Relaxed structures: Fm-3m Ag(111) on I4/mmm KAgO(110)

16 cells of Ag(111) on 3 of KAgO(110), with [21-3] along [1-1-1]; the film is strained by +1.0% and −3.9% in the plane and +1.3% along its normal. The learned potential PET-MAD placed the film on the substrate, for up to three pairs of terminations. DFT then relaxed up to 6 Å on each side of the interface, with the rest of the substrate held and the rest of the film rigid, and the same atoms of each slab alone.

The interface (Ag116K36O36), relaxed in r2SCAN+rVV10:
188
Lattice="-2.7029 6.9104 0 -13.5145 -6.9104 0 0 0 44.8" pbc="T T F"
K -13.512 -4.627 7.1
K -10.807 -2.284 7.103
K -5.402 -2.284 7.103
K -10.809 2.284 7.1
K -5.403 2.284 7.1
K -2.699 4.626 7.103
O -10.809 -4.861 7.384
O -13.511 -2.05 7.381
O -8.105 -2.05 7.381
Ag -13.514 -0.001 7.374
Ag -8.108 -0.002 7.374
Ag -2.702 -0.001 7.374
O -8.106 2.049 7.384
O -2.7 2.049 7.384
O -5.402 4.86 7.381
Ag -10.81 -4.826 9.432
Ag -13.512 -2.081 9.429
Ag -8.106 -2.081 9.429
Ag -8.107 2.085 9.432
Ag -2.701 2.085 9.432
Ag -5.403 4.83 9.429
O -10.812 -4.864 11.477
O -13.514 -2.047 11.477
O -8.109 -2.047 11.477
Ag -13.514 0 11.497
Ag -8.109 0 11.497
Ag -2.703 0 11.497
O -8.109 2.047 11.477
O -2.703 2.047 11.477
O -5.406 4.864 11.477
K -13.514 -4.697 11.643
K -10.812 -2.214 11.643
K -5.406 -2.214 11.643
K -10.812 2.214 11.643
K -5.406 2.214 11.643
K -2.703 4.697 11.643
K -10.812 -4.697 14.127
K -13.515 -2.214 14.127
K -8.109 -2.214 14.127
K -8.109 2.214 14.127
K -2.703 2.214 14.127
K -5.406 4.697 14.127
O -13.515 -4.864 14.293
O -10.812 -2.047 14.293
O -5.406 -2.047 14.293
Ag -10.812 0 14.273
Ag -5.406 0 14.273
Ag 0 0 14.273
O -10.812 2.047 14.293
O -5.406 2.047 14.293
O -2.703 4.864 14.293
Ag -13.514 -4.843 16.34
Ag -10.812 -2.067 16.34
Ag -5.406 -2.067 16.34
Ag -10.812 2.067 16.34
Ag -5.406 2.067 16.34
Ag -2.703 4.843 16.34
O -13.515 -4.864 18.387
O -10.812 -2.047 18.387
O -5.406 -2.047 18.387
Ag -10.812 0 18.407
Ag -5.406 0 18.407
Ag 0 0 18.407
O -10.812 2.047 18.387
O -5.406 2.047 18.387
O -2.703 4.864 18.387
K -10.812 -4.697 18.554
K -13.515 -2.214 18.554
K -8.109 -2.214 18.554
K -8.109 2.214 18.554
K -2.703 2.214 18.554
K -5.406 4.697 18.554
K -13.519 -4.685 21.042
K -10.806 -2.226 21.029
K -5.396 -2.229 21.038
K -10.814 2.223 21.026
K -5.407 2.222 21.041
K -2.696 4.678 21.044
Ag -13.517 -0.001 21.144
Ag -8.104 -0.003 21.127
O -10.819 -4.871 21.175
O -13.511 -2.042 21.199
O -8.099 -2.043 21.161
Ag -2.699 -0.006 21.195
O -8.109 2.038 21.18
O -2.707 2.034 21.236
O -5.395 4.864 21.231
Ag -10.826 -4.904 23.227
Ag -8.083 -2.011 23.211
Ag -8.133 1.97 23.232
Ag -13.481 -1.977 23.253
Ag -2.724 1.983 23.294
Ag -5.377 4.899 23.29
K -10.773 -2.24 25.238
O -8.08 -2.089 25.243
O -10.823 -4.83 25.262
K -13.506 -4.642 25.311
K -5.404 -2.296 25.305
O -13.46 -2.027 25.295
O -8.146 2.012 25.27
O -2.732 2.04 25.344
K -10.827 2.236 25.25
K -5.442 2.203 25.268
K -2.661 4.666 25.286
O -5.368 4.824 25.338
Ag -13.475 0.032 25.519
Ag -8.126 -0.042 25.499
Ag -2.702 -0.024 25.57
Ag -12.803 -1.655 28.016
Ag -3.131 2.246 27.993
Ag -5.032 4.422 28.013
Ag -7.028 -0.765 28.133
Ag -4.185 -0.327 28.134
Ag -1.276 0.083 28.145
Ag -14.663 0.512 28.14
Ag -8.889 1.398 28.057
Ag -10.917 -3.819 28.17
Ag -8.056 -3.357 28.23
Ag -9.896 -1.188 28.182
Ag -11.776 0.924 28.157
Ag -13.793 -4.226 28.345
Ag -6.023 1.822 28.299
Ag -7.876 3.97 28.329
Ag -2.129 4.835 28.316
Ag -11.274 -2.149 30.509
Ag -2.641 -0.872 30.517
Ag -13.118 -0.006 30.526
Ag -10.241 0.442 30.538
Ag -3.518 3.879 30.519
Ag -12.242 -4.759 30.588
Ag -9.406 -4.319 30.56
Ag -14.112 -2.576 30.604
Ag -8.385 -1.717 30.564
Ag -5.53 -1.267 30.567
Ag -16.003 -0.411 30.575
Ag -7.403 0.873 30.558
Ag -4.47 1.29 30.557
Ag -1.667 1.731 30.561
Ag -9.239 3.019 30.58
Ag -6.337 3.466 30.596
Ag -13.605 -5.691 32.925
Ag -10.733 -5.259 32.925
Ag -12.591 -3.1 32.925
Ag -9.72 -2.668 32.925
Ag -6.848 -2.236 32.925
Ag -3.976 -1.804 32.925
Ag -14.45 -0.94 32.925
Ag -11.578 -0.508 32.925
Ag -8.706 -0.077 32.925
Ag -5.834 0.355 32.925
Ag -2.962 0.787 32.925
Ag -10.564 2.083 32.925
Ag -7.692 2.515 32.925
Ag -4.821 2.947 32.925
Ag -1.949 3.379 32.925
Ag -3.807 5.538 32.925
Ag -13.918 -4.072 35.297
Ag -11.046 -3.64 35.297
Ag -8.174 -3.208 35.297
Ag -12.904 -1.48 35.297
Ag -10.032 -1.048 35.297
Ag -7.16 -0.616 35.297
Ag -4.288 -0.184 35.297
Ag -1.417 0.247 35.297
Ag -14.762 0.679 35.297
Ag -11.89 1.111 35.297
Ag -9.018 1.543 35.297
Ag -6.147 1.975 35.297
Ag -3.275 2.407 35.297
Ag -8.005 4.135 35.297
Ag -5.133 4.566 35.297
Ag -2.261 4.998 35.297
Ag -12.371 -4.617 37.696
Ag -9.499 -4.185 37.696
Ag -14.229 -2.457 37.696
Ag -11.357 -2.025 37.696
Ag -8.486 -1.594 37.696
Ag -5.614 -1.162 37.696
Ag -2.742 -0.73 37.696
Ag -16.088 -0.298 37.696
Ag -13.216 0.134 37.696
Ag -10.344 0.566 37.696
Ag -7.472 0.998 37.696
Ag -4.6 1.43 37.696
Ag -1.728 1.862 37.696
Ag -9.33 3.157 37.696
Ag -6.459 3.589 37.696
Ag -3.587 4.021 37.696

The strained slab of Fm-3m Ag(111) alone (Ag80), relaxed in r2SCAN+rVV10:
80
Lattice="-2.7029 6.9104 0 -13.5145 -6.9104 0 0 0 23.04" pbc="T T F"
Ag -8.073 -3.357 6.75
Ag -12.804 -1.63 6.75
Ag -9.931 -1.198 6.748
Ag -7.061 -0.766 6.75
Ag -4.187 -0.335 6.748
Ag -1.317 0.098 6.749
Ag -14.661 0.529 6.749
Ag -11.79 0.962 6.748
Ag -13.816 -4.222 6.752
Ag -10.945 -3.79 6.751
Ag -8.919 1.393 6.75
Ag -6.046 1.825 6.75
Ag -3.176 2.258 6.75
Ag -7.904 3.985 6.751
Ag -5.033 4.416 6.75
Ag -2.16 4.848 6.75
Ag -12.27 -4.76 9.147
Ag -9.399 -4.327 9.147
Ag -14.128 -2.599 9.147
Ag -11.257 -2.167 9.146
Ag -8.385 -1.735 9.146
Ag -5.514 -1.303 9.145
Ag -2.641 -0.871 9.145
Ag -15.988 -0.439 9.145
Ag -13.115 -0.008 9.145
Ag -10.244 0.424 9.146
Ag -7.372 0.856 9.144
Ag -4.499 1.287 9.147
Ag -1.628 1.72 9.146
Ag -9.23 3.016 9.146
Ag -6.357 3.447 9.147
Ag -3.486 3.88 9.146
Ag -13.602 -5.721 11.521
Ag -10.73 -5.29 11.521
Ag -12.588 -3.13 11.521
Ag -9.716 -2.698 11.521
Ag -6.844 -2.266 11.521
Ag -3.972 -1.834 11.521
Ag -14.446 -0.971 11.521
Ag -11.574 -0.539 11.521
Ag -8.703 -0.107 11.521
Ag -5.831 0.325 11.521
Ag -2.959 0.757 11.521
Ag -10.561 2.053 11.521
Ag -7.689 2.485 11.521
Ag -4.817 2.917 11.521
Ag -1.945 3.348 11.521
Ag -3.803 5.508 11.521
Ag -13.914 -4.102 13.893
Ag -11.042 -3.67 13.893
Ag -8.17 -3.238 13.893
Ag -12.901 -1.51 13.893
Ag -10.029 -1.078 13.893
Ag -7.157 -0.647 13.893
Ag -4.285 -0.215 13.893
Ag -1.413 0.217 13.893
Ag -14.759 0.649 13.893
Ag -11.887 1.081 13.893
Ag -9.015 1.513 13.893
Ag -6.143 1.945 13.893
Ag -3.271 2.377 13.893
Ag -8.002 4.104 13.893
Ag -5.13 4.536 13.893
Ag -2.258 4.968 13.893
Ag -12.368 -4.647 16.292
Ag -9.496 -4.215 16.292
Ag -14.226 -2.488 16.292
Ag -11.354 -2.056 16.292
Ag -8.482 -1.624 16.292
Ag -5.61 -1.192 16.292
Ag -2.739 -0.76 16.292
Ag -16.084 -0.328 16.292
Ag -13.212 0.104 16.292
Ag -10.341 0.536 16.292
Ag -7.469 0.968 16.292
Ag -4.597 1.4 16.292
Ag -1.725 1.832 16.292
Ag -9.327 3.127 16.292
Ag -6.455 3.559 16.292
Ag -3.583 3.991 16.292
